Relaxed point defects in Pb5Zr3Ti2O15 (Cm)

Each is one defect in a periodic cell, named by the atoms that it adds and removes. Nearby atoms may have rearranged, and its site needn't be the most stable one. Unless it was free, the lattice is the bulk crystal's, which may come from another functional.

O in place of one Zr atom (O61Pb20Ti8Zr11, charge -2), loosely relaxed in r2SCAN:
100
Lattice="6.7094 2.8895 6.939 8.6435 -8.6685 0.0103 10.5775 2.8895 -6.9184" pbc="T T T"
O 15.269 -3.088 -5.938
O 9.168 1.547 -5.445
O 18.108 -4.36 -5.299
Ti 13.463 -2.881 -5.084
O 11.596 2.763 -4.648
Pb 20.06 -3.048 -4.153
Pb 11.444 0.005 -4.146
O 13.756 -4.344 -4.004
O 13.97 -1.458 -4.005
O 13.986 1.447 -3.984
Zr 9.522 2.821 -3.785
O 16.195 -5.611 -3.449
O 16.325 0.029 -3.285
Pb 7.292 -0.456 -2.99
Pb 16.417 -2.9 -2.761
O 10.202 -1.377 -2.599
O 10.094 1.313 -2.562
O 10.239 -4.342 -2.535
O 18.794 -4.337 -2.516
O 18.767 -1.564 -2.513
Zr 14.36 -5.802 -2.385
Zr 14.37 -0.035 -2.366
O 12.399 0.024 -1.886
O 12.404 -5.776 -1.83
O 21.039 -2.979 -1.81
Pb 12.156 2.847 -1.463
Pb 12.233 -2.946 -1.419
Pb 3.556 0.112 -1.419
O 14.982 4.112 -1.354
O 5.814 -1.2 -1.339
O 6.292 1.321 -1.257
O 14.979 -4.302 -1.189
O 15.018 -1.52 -1.182
O 15.075 1.432 -1.191
Ti 10.427 -5.772 -1
Ti 19.202 -2.832 -0.967
Ti 10.418 -0.04 -1.034
O 8.638 -5.637 -0.56
O 17.341 -2.939 -0.569
O 8.558 -0.243 -0.649
O 17.395 2.867 -0.5
Pb 8.746 -2.81 -0.054
Pb 17.222 -0.01 -0.066
Pb 17.361 -5.676 -0.011
O 10.935 -1.519 0.06
O 10.876 1.409 0.078
O 19.929 1.535 0.129
O 10.933 -7.139 0.196
O 19.615 -4.407 0.165
O 11.035 -4.285 0.154
O 19.685 -1.471 0.194
O 2.436 -1.364 0.213
Zr 15.242 2.89 0.345
Zr 6.719 -5.801 0.378
Zr 15.273 -2.928 0.396
Zr 6.703 0.07 0.406
O 13.271 2.899 0.774
O 13.3 -2.914 0.864
O 4.673 0.174 0.915
Pb 21.859 -2.699 1.213
Pb 13.106 -5.984 1.252
Pb 4.82 -2.968 1.336
Pb 13.165 0.01 1.401
O 7.171 -1.552 1.524
O 16.034 -1.41 1.542
O 16.019 -4.369 1.611
O 7.139 -4.281 1.639
O 15.893 1.404 1.553
O 7.337 1.507 1.572
Ti 11.477 -3.017 1.749
Ti 11.47 3.037 1.731
Ti 2.845 -0.101 1.825
O 9.596 -2.933 2.124
O 18.307 0.135 2.112
O 9.645 2.891 2.229
O 11.911 -1.493 2.735
O 11.987 1.512 2.681
Pb 18.088 -2.883 2.804
Pb 9.943 0.139 2.778
O 11.856 -7.194 2.856
O 20.617 -4.315 2.903
O 11.952 -4.319 2.972
Zr 16.352 0.011 3.105
Zr 16.268 -5.771 3.193
Zr 7.736 -2.848 3.178
O 14.295 -5.926 3.532
O 14.372 0.01 3.556
Pb 13.914 -2.305 3.969
Pb 5.801 -0.04 4.138
O 16.837 -4.229 4.439
O 8.391 -1.351 4.442
O 8.276 1.398 4.459
Zr 12.445 -5.797 4.556
O 10.593 0.418 5.027
Pb 10.442 -2.764 5.521
O 11.967 0.339 5.517
O 12.693 -1.92 5.722
O 13.056 -4.629 6.025
Ti 8.605 0.063 6.018
Pb 15.324 -5.74 6.918

O in place of one Zr atom (O61Pb20Ti8Zr11, charge -4), loosely relaxed in r2SCAN:
100
Lattice="6.7094 2.8895 6.939 8.6435 -8.6685 0.0103 10.5775 2.8895 -6.9184" pbc="T T T"
O 15.192 -2.975 -6.097
O 9.304 1.524 -5.361
O 17.911 -4.229 -5.253
Ti 13.411 -2.741 -5.151
O 11.548 2.952 -4.757
Pb 20.146 -2.966 -4.171
Pb 11.367 0.1 -4.212
O 13.808 -4.368 -4.128
O 13.867 -1.496 -3.969
O 13.893 1.466 -3.969
Zr 18.137 -5.752 -3.797
O 16.258 -5.827 -3.169
O 16.331 -0.287 -3.079
Pb 16.27 -2.629 -2.845
O 10.078 -4.368 -2.605
O 18.742 -1.639 -2.646
O 10.326 1.472 -2.595
Zr 14.324 -5.677 -2.502
O 18.912 -4.324 -2.504
O 10.112 -1.309 -2.543
Pb 7.365 -0.039 -2.356
Zr 14.384 0.078 -2.438
O 12.28 -5.785 -1.97
O 21.086 -2.821 -1.857
O 12.422 -0.023 -1.859
Pb 12.149 2.915 -1.473
Pb 12.411 -2.773 -1.417
Pb 20.839 0.036 -1.433
Pb 3.779 0.207 -1.411
O 14.771 -1.588 -1.253
O 5.92 1.391 -1.27
O 14.941 4.285 -1.174
O 14.715 -4.319 -1.095
Ti 19.079 -2.9 -1.057
O 6.196 -1.616 -1.128
Ti 10.561 -0.006 -1.051
O 14.927 1.435 -1.081
Ti 10.575 -5.724 -0.959
O 17.238 -2.872 -0.644
O 8.788 0.249 -0.648
O 17.311 2.822 -0.566
O 8.669 -5.54 -0.533
Pb 8.775 -3.008 -0.123
Pb 17.281 0.176 -0.063
Pb 0.098 0.025 -0.04
Pb 8.68 2.534 -0.031
O 10.949 -7.168 0.132
O 19.709 -4.262 0.146
O 11.097 -4.23 0.115
O 19.638 -1.488 0.079
O 11.019 -1.385 0.121
O 2.251 -1.463 0.194
O 19.61 1.355 0.194
O 11.036 1.546 0.153
Zr 6.599 -5.755 0.348
Zr 15.32 -2.901 0.374
Zr 15.222 2.936 0.385
Pb 4.942 -2.343 0.788
O 4.424 0.007 0.804
O 13.294 -2.699 0.872
O 13.29 2.946 0.924
Pb 13.877 -6.423 1.012
Pb 21.525 -2.844 1.034
Pb 13.101 -0.193 1.166
O 7.089 -4.061 1.382
O 7.896 -1.383 1.531
O 15.892 -1.311 1.515
O 16.039 1.497 1.594
O 7.333 1.61 1.595
O 15.866 -4.249 1.743
Ti 11.53 -3.04 1.8
Ti 11.524 2.88 1.825
Ti 2.839 0.016 1.893
O 9.668 -3.181 2.143
O 6.559 -1.301 2.101
O 18.262 -0.046 2.205
O 9.641 2.882 2.218
Pb 18.102 -2.674 2.708
Pb 9.396 0.101 2.683
O 11.807 -1.418 2.789
O 20.547 -4.286 2.85
O 11.932 1.471 2.934
O 11.922 -7.232 2.967
O 12.067 -4.273 2.985
Zr 7.67 -2.881 3.081
Zr 16.228 0.084 3.121
Zr 16.361 -5.704 3.18
O 14.262 -0.09 3.549
O 14.379 -5.964 3.625
Pb 14.514 -2.876 4.16
Pb 5.872 0.192 4.151
O 8.277 -1.464 4.391
Zr 12.341 -0.09 4.434
O 8.128 1.294 4.402
Zr 12.474 -5.75 4.501
O 16.689 -4.2 4.509
O 10.413 -0.033 5.149
O 12.84 -1.652 5.597
O 13.189 -4.345 5.77
Ti 8.616 0.039 5.993

O in place of one Zr atom (O61Pb20Ti8Zr11, charge -6), loosely relaxed in r2SCAN:
100
Lattice="6.7094 2.8895 6.939 8.6435 -8.6685 0.0103 10.5775 2.8895 -6.9184" pbc="T T T"
O 15.22 -2.883 -6.07
O 17.906 -4.32 -5.295
O 9.263 1.488 -5.345
Ti 13.455 -2.732 -5.087
O 11.527 2.892 -4.702
Pb 20.162 -3.061 -4.171
O 13.886 -4.292 -4.071
Pb 11.401 0.024 -4.142
O 13.904 -1.484 -3.884
O 13.872 1.464 -3.917
Zr 18.128 -5.809 -3.773
O 16.244 -5.731 -3.192
O 16.33 -0.033 -3.244
Pb 16.251 -2.807 -2.76
O 18.741 -1.672 -2.581
O 10.203 1.366 -2.555
Pb 16.516 2.859 -2.627
Zr 14.296 -5.703 -2.465
O 18.906 -4.387 -2.51
O 10.153 -4.325 -2.504
O 10.222 -1.366 -2.489
Zr 14.427 0.04 -2.413
Pb 7.45 0.027 -2.178
O 12.33 -5.704 -1.798
O 21.056 -2.906 -1.839
O 12.464 0.037 -1.843
Pb 12.273 -2.95 -1.364
Pb 3.723 0.259 -1.351
Pb 12.125 2.966 -1.445
O 14.868 -4.207 -1.211
O 14.987 -1.497 -1.182
O 6.006 1.476 -1.141
O 14.999 1.488 -1.112
O 14.94 4.253 -1.117
Ti 19.162 -2.805 -1.025
O 6.449 -1.77 -0.992
Ti 10.641 0.018 -0.999
Ti 10.468 -5.701 -0.877
O 8.612 -5.645 -0.572
O 17.301 -2.969 -0.615
O 17.322 2.841 -0.47
O 8.894 -0.141 -0.328
Pb 8.464 -2.703 -0.103
Pb 0.081 -0.021 0.012
Pb 17.43 0.254 -0.019
O 10.978 1.579 0.024
Pb 17.528 -5.679 0.09
O 19.672 -4.275 0.12
O 11.022 -4.223 0.202
O 19.66 -1.484 0.164
O 11.251 -1.359 0.19
O 10.846 -7.115 0.258
O 2.279 -1.414 0.26
O 19.623 1.389 0.26
Zr 6.648 -5.749 0.381
Zr 15.353 -2.9 0.408
Zr 15.186 2.886 0.461
O 13.372 -2.92 0.889
O 4.499 0.04 0.925
Pb 5.217 -2.237 0.967
Pb 13.908 -6.432 1.055
Pb 13.198 -0.329 1.093
Pb 21.481 -2.94 1.166
O 13.279 2.813 1.155
O 7.244 -4.214 1.524
O 16.055 1.464 1.628
O 16.098 -4.325 1.66
O 7.291 -1.527 1.711
O 15.946 -1.421 1.666
O 7.367 1.606 1.656
Ti 11.515 -3.07 1.858
Ti 2.836 -0.032 1.931
Pb 9.033 0.012 2.052
O 18.299 0.025 2.245
Ti 11.612 2.615 2.191
O 9.698 -2.853 2.281
O 11.657 0.701 2.346
O 9.732 2.813 2.303
Pb 18.03 -2.776 2.822
O 20.519 -4.152 2.874
O 11.864 -7.265 3.021
O 11.924 -4.43 2.967
O 12.191 -1.692 2.969
Zr 7.744 -2.9 3.212
Zr 16.248 0.058 3.176
Zr 16.352 -5.761 3.288
O 14.293 0.044 3.627
O 14.379 -5.871 3.661
O 12.034 2.243 4
Pb 14.187 -2.788 4.135
Zr 12.287 0.107 4.312
Zr 12.457 -5.819 4.535
O 16.861 -4.187 4.473
O 8.117 -1.441 4.559
O 8.136 1.366 4.553
O 10.454 -0.075 5.25
Pb 10.475 -2.637 5.558
O 12.834 -1.589 5.632
O 13.041 -4.295 5.726
Ti 8.676 0.099 6.015

O in place of one Zr atom (O61Pb20Ti8Zr11, charge +1, atomic moments summing to 0.9 μB), loosely relaxed in r2SCAN:
100
Lattice="6.7094 2.8895 6.939 8.6435 -8.6685 0.0103 10.5775 2.8895 -6.9184" pbc="T T T"
O 15.188 -2.809 -6.172
O 17.7 -4.492 -5.347
O 9.433 1.381 -5.334
Ti 13.505 -2.883 -5.068
O 11.576 3.06 -4.706
Pb 20.229 -3.082 -4.21
Pb 11.373 -0.038 -4.243
O 13.997 -4.404 -4.065
O 14 -1.488 -3.972
O 13.82 1.479 -3.931
Zr 9.567 2.824 -3.771
O 16.244 -5.955 -3.311
O 16.301 0.244 -3.292
Pb 7.56 -0.165 -2.95
Pb 16.459 -2.866 -2.788
O 10.199 -1.368 -2.583
O 10.035 -4.411 -2.54
O 18.763 -4.298 -2.527
O 10.229 1.343 -2.544
Zr 14.346 -5.817 -2.399
O 18.606 -1.535 -2.441
Zr 14.357 -0.004 -2.375
O 21.001 -2.804 -1.961
O 12.326 -5.811 -1.935
O 12.431 -0.062 -1.744
Pb 12.21 -2.7 -1.479
O 6.106 -1.532 -1.395
Pb 21.021 -0.148 -1.394
Pb 12.292 2.755 -1.433
O 15.068 -1.529 -1.254
Pb 3.722 0.041 -1.343
O 6.072 1.162 -1.297
O 14.925 1.579 -1.247
O 14.932 -4.388 -1.141
Ti 10.58 -5.766 -0.983
Ti 19.198 -2.905 -1.006
Ti 10.472 0.054 -0.998
O 14.841 4.427 -1.003
O 6.36 -3.681 -0.754
O 8.568 -0.074 -0.687
Ti 19.207 2.844 -0.697
O 17.3 2.967 -0.747
O 8.593 -5.694 -0.532
O 17.354 -3.073 -0.484
Pb 17.249 -5.529 -0.159
Pb 8.835 -2.794 -0.175
Pb 17.412 -0.069 -0.02
O 11.033 -7.162 0.136
O 19.798 -4.383 0.11
O 11.033 -4.274 0.1
O 10.867 -1.496 0.071
O 10.939 1.496 0.095
O 19.719 -1.513 0.154
O 2.208 -1.381 0.306
Zr 6.728 -5.884 0.411
Zr 15.207 -2.859 0.366
Zr 6.735 0.027 0.4
O 19.446 1.394 0.378
Zr 15.292 2.855 0.35
O 13.23 -2.771 0.891
O 4.637 -0.067 0.869
O 13.337 2.745 1.001
Pb 13.335 -5.837 1.338
Pb 4.861 -2.98 1.277
Pb 21.816 -2.956 1.276
O 7.213 -1.612 1.448
Pb 13.026 0.022 1.53
O 16.233 1.434 1.486
O 15.756 -4.384 1.587
O 15.996 -1.442 1.572
O 7.137 1.514 1.58
Ti 11.428 -3.03 1.712
Ti 11.362 2.972 1.691
O 6.926 -4.398 1.761
Ti 2.886 -0.055 1.868
O 9.529 3.144 2.034
O 9.537 -3.142 2.058
O 18.379 -0.186 2.285
Pb 18.153 -2.742 2.7
O 11.94 -4.375 2.812
O 20.565 -4.355 2.843
O 11.532 -1.443 2.813
O 11.512 1.412 2.794
O 11.972 -7.176 2.912
Zr 16.341 -5.758 3.099
Zr 7.721 -2.965 3.076
Zr 16.295 0.018 3.093
O 14.376 0.31 3.356
Pb 10.045 -0.031 3.472
O 14.329 -5.734 3.63
Pb 5.885 -0.195 4.045
Pb 14.641 -2.967 4.11
O 8.361 -1.31 4.216
O 8.535 1.393 4.201
O 16.666 -4.218 4.426
Zr 12.466 -5.78 4.564
O 12.781 0.024 5.161
O 10.385 -0.096 5.547
O 12.813 -4.024 5.602
Pb 6.839 2.737 6.915

O in place of one Zr atom (O61Pb20Ti8Zr11, charge +3, atomic moments summing to 0.9 μB), loosely relaxed in r2SCAN:
100
Lattice="6.7094 2.8895 6.939 8.6435 -8.6685 0.0103 10.5775 2.8895 -6.9184" pbc="T T T"
O 15.184 -2.939 -6.165
O 17.675 -4.545 -5.343
O 9.457 1.326 -5.261
O 17.481 -1.549 -5.081
Ti 13.494 -2.837 -5.046
O 11.586 3.062 -4.707
Pb 11.357 -0.007 -4.3
Pb 20.27 -3.138 -4.225
O 13.987 -4.405 -4.071
O 14.082 -1.522 -3.946
O 13.806 1.464 -3.896
Zr 9.544 2.83 -3.76
O 16.32 0.241 -3.259
O 16.255 -5.953 -3.211
Pb 7.458 -0.178 -3.049
Pb 16.393 -2.829 -2.816
O 9.903 -1.152 -2.739
O 18.821 -4.276 -2.545
O 10.357 1.456 -2.47
Zr 14.33 -5.806 -2.392
O 18.614 -1.514 -2.383
Zr 14.336 -0.002 -2.365
O 9.775 -4.034 -2.245
O 12.255 -5.696 -2.025
O 21.037 -2.749 -1.903
O 12.408 -0.266 -1.76
O 6.335 -2.798 -1.686
Pb 12.261 -2.799 -1.57
Pb 12.235 2.707 -1.488
O 6.202 -1.413 -1.353
Pb 20.974 -0.243 -1.391
Pb 3.86 -0.186 -1.343
O 15.157 -1.481 -1.225
O 5.966 1.23 -1.217
O 14.891 1.562 -1.217
O 14.849 -4.336 -1.132
Ti 10.351 -0.02 -1.118
Ti 10.666 -5.922 -1.026
Ti 19.148 -2.949 -1.039
O 14.884 4.462 -0.946
O 8.569 0.154 -0.666
Ti 19.231 2.804 -0.657
O 17.331 2.951 -0.732
O 6.811 -3.485 -0.584
O 17.344 -3.121 -0.466
O 8.636 -5.602 -0.377
Pb 17.147 -5.576 -0.164
Pb 9.062 -3.326 -0.228
O 10.595 -1.733 -0.166
Pb 17.378 -0.069 -0.128
Pb 17.415 5.551 -0.002
O 11.086 -7.246 0.102
O 19.793 -4.471 0.087
O 11.082 1.284 0.148
O 11.109 -4.374 0.16
O 19.667 -1.608 0.227
Zr 15.265 2.847 0.346
Zr 15.194 -2.831 0.372
O 2.199 -1.447 0.369
Zr 6.789 0.012 0.404
O 19.476 1.318 0.391
Zr 6.692 -5.904 0.47
O 13.189 -2.611 0.829
O 4.648 -0.147 0.909
O 13.356 2.664 1.107
Pb 21.779 -2.847 1.211
Pb 13.429 -5.908 1.328
Pb 4.95 -2.847 1.3
Pb 12.797 0.171 1.408
O 16.301 1.416 1.389
O 7.173 -1.569 1.547
O 15.662 -4.387 1.578
O 16.098 -1.507 1.635
O 7.094 1.56 1.588
Ti 11.481 -3.07 1.669
Ti 11.337 3.041 1.692
Ti 2.896 -0.071 1.882
O 9.507 -3.232 1.961
O 9.499 3.188 2.013
Pb 18.282 -2.682 2.479
O 18.375 -0.153 2.451
O 11.425 -1.355 2.603
O 20.528 -4.305 2.837
O 11.469 1.47 2.836
O 11.976 -7.174 2.932
O 12.011 -4.283 2.863
Zr 16.247 0.076 3
O 14.252 0.337 3.026
Zr 16.337 -5.706 3.109
Zr 7.734 -2.97 3.081
Pb 10.006 -0.008 3.476
O 14.344 -5.715 3.657
Pb 5.955 -0.184 4.033
Pb 14.547 -2.938 4.112
O 8.475 1.399 4.163
O 8.403 -1.341 4.265
O 16.593 -4.085 4.429
Zr 12.486 -5.787 4.582
O 10.407 0.016 5.549
O 12.9 -3.994 5.593

O in place of one Zr atom (O61Pb20Ti8Zr11, charge -1, atomic moments summing to 0.9 μB), loosely relaxed in r2SCAN:
100
Lattice="6.7094 2.8895 6.939 8.6435 -8.6685 0.0103 10.5775 2.8895 -6.9184" pbc="T T T"
O 15.235 -3.023 -5.96
Pb 15.362 -0.108 -5.499
O 9.097 1.577 -5.47
O 18.068 -4.362 -5.312
Ti 13.46 -2.918 -5.084
O 11.572 2.738 -4.691
Pb 20.007 -2.948 -4.157
Pb 11.447 -0.11 -4.19
O 13.781 -4.319 -3.979
O 13.919 -1.426 -4.021
O 13.979 1.47 -3.963
Zr 9.578 2.825 -3.788
O 16.219 -5.631 -3.472
O 16.284 0.047 -3.295
Pb 7.793 -0.209 -2.852
Pb 16.116 2.859 -2.888
Pb 16.431 -2.936 -2.758
O 10.134 -1.396 -2.608
O 9.945 1.246 -2.554
O 10.23 -4.401 -2.518
O 18.736 -4.304 -2.535
O 18.773 -1.521 -2.503
Zr 14.406 -5.82 -2.379
Zr 14.337 -0.06 -2.336
O 12.337 -0.011 -1.885
O 12.448 -5.8 -1.827
O 21.003 -3.022 -1.837
Pb 3.505 0.107 -1.472
Pb 12.31 3.07 -1.471
Pb 12.263 -3 -1.405
O 5.867 -1.213 -1.422
O 14.764 4.064 -1.372
O 5.344 -2.474 -1.3
O 14.995 -4.298 -1.201
O 14.98 -1.54 -1.186
O 6.397 1.327 -1.249
O 15.035 1.417 -1.181
Ti 10.402 -5.779 -1.026
Ti 19.201 -2.795 -0.952
Ti 10.535 -0.029 -1.002
O 17.342 -2.92 -0.559
O 8.566 -0.303 -0.648
O 8.642 -5.715 -0.54
O 17.316 2.963 -0.536
Pb 8.723 -2.756 -0.073
Pb 17.265 -0.067 -0.057
Pb 17.453 -5.64 -0.043
O 19.622 -4.389 0.141
O 10.93 -1.578 0.085
O 10.823 1.369 0.127
O 19.827 1.56 0.091
O 10.992 -7.175 0.181
O 11.079 -4.377 0.156
O 2.43 -1.372 0.158
O 19.658 -1.444 0.214
Zr 6.7 -5.781 0.384
Zr 15.266 -2.947 0.395
Zr 6.687 0.094 0.427
Zr 15.252 2.87 0.351
O 13.292 -2.954 0.847
O 13.255 2.909 0.782
O 4.697 0.092 0.915
Pb 12.919 -5.915 1.119
Pb 21.967 -2.743 1.225
O 7.178 -1.583 1.484
O 16.042 -1.413 1.515
Pb 13.181 0.072 1.544
O 15.979 -4.391 1.628
O 15.906 1.437 1.603
O 7.118 -4.312 1.699
Ti 11.459 -2.964 1.749
O 7.431 1.419 1.656
Ti 2.839 -0.113 1.783
Ti 11.514 3.038 1.767
O 9.582 -2.953 2.129
O 18.298 0.131 2.124
O 9.648 2.941 2.199
Pb 9.794 0.298 2.671
O 11.9 1.519 2.709
O 11.873 -7.233 2.831
Pb 18.182 -2.944 2.804
O 11.932 -1.536 2.766
O 11.936 -4.36 2.934
O 20.607 -4.26 2.895
Zr 16.35 -0.054 3.114
Zr 16.237 -5.759 3.175
Zr 7.725 -2.81 3.175
O 14.39 -0.053 3.571
O 14.333 -5.981 3.683
Pb 13.926 -2.351 3.971
O 16.898 -4.275 4.448
O 8.365 -1.3 4.421
O 8.463 1.422 4.417
Zr 12.431 -5.752 4.518
O 10.829 0.298 5.068
Pb 10.459 -2.684 5.524
O 12.74 -1.876 5.719
O 12.971 -4.611 6.025
Ti 8.496 0.065 5.969
Pb 15.32 -5.726 6.909

O in place of one Zr atom (O61Pb20Ti8Zr11, charge -3, atomic moments summing to 0.9 μB), loosely relaxed in r2SCAN:
100
Lattice="6.7094 2.8895 6.939 8.6435 -8.6685 0.0103 10.5775 2.8895 -6.9184" pbc="T T T"
O 15.209 -3.022 -6.082
O 9.264 1.525 -5.361
O 17.988 -4.264 -5.304
Ti 13.41 -2.742 -5.165
O 11.57 2.842 -4.753
Pb 11.368 0.141 -4.257
Pb 20.155 -2.949 -4.159
O 13.808 -4.381 -4.124
O 13.889 -1.487 -3.997
O 13.995 1.471 -4.021
Zr 18.133 -5.753 -3.802
O 16.252 -5.813 -3.199
O 16.35 -0.34 -3.049
Pb 16.2 -2.678 -2.812
O 10.056 -4.363 -2.622
O 18.822 -1.61 -2.586
O 10.157 -1.307 -2.56
O 10.292 1.458 -2.606
Zr 14.322 -5.671 -2.493
O 18.916 -4.311 -2.509
Zr 14.388 0.088 -2.455
Pb 7.371 -0.035 -2.406
O 12.278 -5.761 -1.935
O 12.441 0.029 -1.873
O 21.117 -2.839 -1.804
Pb 3.965 0.104 -1.45
Pb 12.145 2.917 -1.479
Pb 12.385 -2.76 -1.422
Pb 20.827 -0.027 -1.448
O 14.754 -1.593 -1.256
O 5.969 1.418 -1.262
O 5.916 -1.461 -1.226
O 14.966 4.259 -1.201
O 14.772 -4.313 -1.106
Ti 10.537 -0.001 -1.092
O 14.988 1.419 -1.088
Ti 19.07 -2.926 -1.028
Ti 10.607 -5.789 -0.942
O 8.764 0.21 -0.668
O 17.244 -2.858 -0.627
O 17.338 2.871 -0.563
O 8.674 -5.509 -0.523
Pb 8.865 -3.118 -0.11
Pb 17.226 0.148 -0.088
Pb 8.63 2.491 -0.051
Pb 8.699 -8.571 -0.032
O 11.037 -4.203 0.119
O 19.654 -1.522 0.115
O 11.06 -1.36 0.1
O 11.031 1.518 0.122
O 10.905 -7.155 0.229
O 19.709 -4.3 0.174
O 2.428 -1.569 0.168
O 19.639 1.328 0.18
Zr 6.604 -5.735 0.362
Zr 15.287 -2.888 0.398
Zr 15.217 2.935 0.389
Pb 4.727 -2.323 0.804
O 4.435 0.053 0.801
O 13.276 -2.76 0.868
O 13.286 2.889 0.915
Pb 13.862 -6.374 1.018
Pb 21.549 -2.807 1.029
Pb 12.969 -0.067 1.089
O 7.152 -4.117 1.459
O 7.752 -1.332 1.53
O 15.896 -1.292 1.514
O 16.083 1.515 1.581
O 7.3 1.645 1.586
O 15.84 -4.215 1.788
Ti 11.55 -3.028 1.811
Ti 11.495 2.913 1.805
Ti 2.847 0.069 1.888
O 6.496 -1.301 2.119
O 9.664 -3.108 2.159
O 18.279 -0.075 2.212
O 9.623 2.869 2.209
Pb 18.128 -2.579 2.68
Pb 9.46 0.088 2.749
O 11.833 -1.408 2.788
O 20.555 -4.332 2.891
O 11.858 1.41 2.854
O 11.891 -7.216 2.993
O 12.042 -4.279 2.999
Zr 7.663 -2.936 3.13
Zr 16.22 0.108 3.114
Zr 16.38 -5.689 3.174
O 14.385 -5.997 3.631
O 14.284 0.027 3.633
Pb 14.6 -2.869 4.163
Pb 5.89 0.237 4.178
O 8.222 -1.474 4.398
Zr 12.37 -0.118 4.424
O 8.149 1.281 4.371
Zr 12.485 -5.729 4.509
O 16.63 -4.208 4.575
O 10.381 -0.117 5.031
O 12.865 -1.592 5.668
O 13.228 -4.345 5.785
Ti 8.619 -0.015 5.961

O in place of one Zr atom (O61Pb20Ti8Zr11, charge -5, atomic moments summing to 0.9 μB), loosely relaxed in r2SCAN:
100
Lattice="6.7094 2.8895 6.939 8.6435 -8.6685 0.0103 10.5775 2.8895 -6.9184" pbc="T T T"
O 15.22 -2.895 -6.063
O 17.893 -4.323 -5.272
O 9.292 1.486 -5.337
Ti 13.446 -2.723 -5.077
O 11.533 2.921 -4.697
Pb 20.152 -3.084 -4.162
O 13.897 -4.292 -4.068
Pb 11.396 0.014 -4.127
O 13.89 -1.48 -3.874
O 13.882 1.469 -3.912
Zr 18.133 -5.818 -3.757
O 16.238 -5.776 -3.2
O 16.331 -0.057 -3.246
Pb 16.259 -2.797 -2.752
O 18.747 -1.68 -2.556
Zr 14.294 -5.699 -2.468
O 18.897 -4.387 -2.496
O 10.144 -4.331 -2.497
O 10.236 -1.374 -2.461
O 10.204 1.363 -2.521
Zr 14.429 0.044 -2.405
Pb 7.489 0.015 -2.174
O 12.324 -5.722 -1.829
O 21.062 -2.942 -1.823
O 12.471 0.045 -1.816
Pb 12.255 -2.915 -1.367
Pb 12.163 2.975 -1.431
Pb 3.705 0.243 -1.342
O 14.868 -4.237 -1.197
O 14.983 -1.506 -1.18
O 5.97 1.425 -1.191
O 15.025 1.474 -1.104
O 14.964 4.247 -1.135
Ti 19.161 -2.84 -1.012
O 6.419 -1.751 -1.003
Ti 10.662 0.042 -0.966
Ti 10.476 -5.698 -0.897
O 8.621 -5.661 -0.563
O 17.304 -2.987 -0.594
O 17.328 2.838 -0.472
O 8.894 -0.108 -0.333
Pb 8.487 -2.729 -0.064
Pb 0.084 -0.021 0.012
Pb 17.418 0.247 -0.015
Pb 17.467 -5.674 0.068
O 11.007 1.595 0.097
O 10.894 -7.144 0.204
O 19.68 -4.313 0.153
O 11.025 -4.223 0.202
O 19.675 -1.507 0.165
O 11.243 -1.341 0.218
O 2.273 -1.41 0.258
O 19.621 1.379 0.267
Zr 6.651 -5.762 0.393
Zr 15.34 -2.899 0.411
Zr 15.217 2.895 0.451
O 13.36 -2.887 0.891
O 4.493 0.029 0.913
Pb 13.891 -6.437 1.046
Pb 5.209 -2.237 0.991
Pb 21.527 -2.851 1.147
O 13.285 2.853 1.066
Pb 13.216 -0.325 1.165
O 7.256 -4.216 1.521
O 16.061 1.47 1.642
O 7.352 1.597 1.646
O 16.053 -4.337 1.65
O 7.29 -1.531 1.721
O 15.917 -1.408 1.666
Ti 11.513 -3.063 1.856
Ti 2.838 -0.035 1.929
Pb 8.998 0.018 2.046
Ti 11.565 2.774 2.011
O 9.691 -2.859 2.266
O 18.297 0.011 2.254
O 9.691 2.885 2.264
O 11.571 0.8 2.454
O 20.494 -4.141 2.817
Pb 18.033 -2.782 2.809
O 11.876 -7.252 2.999
O 11.931 -4.395 2.988
O 12.182 -1.65 2.956
Zr 7.747 -2.913 3.225
Zr 16.25 0.059 3.19
Zr 16.351 -5.761 3.277
O 14.373 -5.863 3.645
O 14.289 0.049 3.618
O 12.111 2.2 3.772
Pb 14.214 -2.837 4.145
Pb 5.946 -0.031 4.282
Zr 12.307 0.046 4.383
Zr 12.463 -5.822 4.527
O 16.843 -4.188 4.464
O 8.141 1.356 4.538
O 8.129 -1.455 4.565
O 10.463 -0.073 5.28
Pb 10.437 -2.667 5.576
O 12.848 -1.607 5.637
O 13.051 -4.309 5.739
Ti 8.675 0.098 6.016
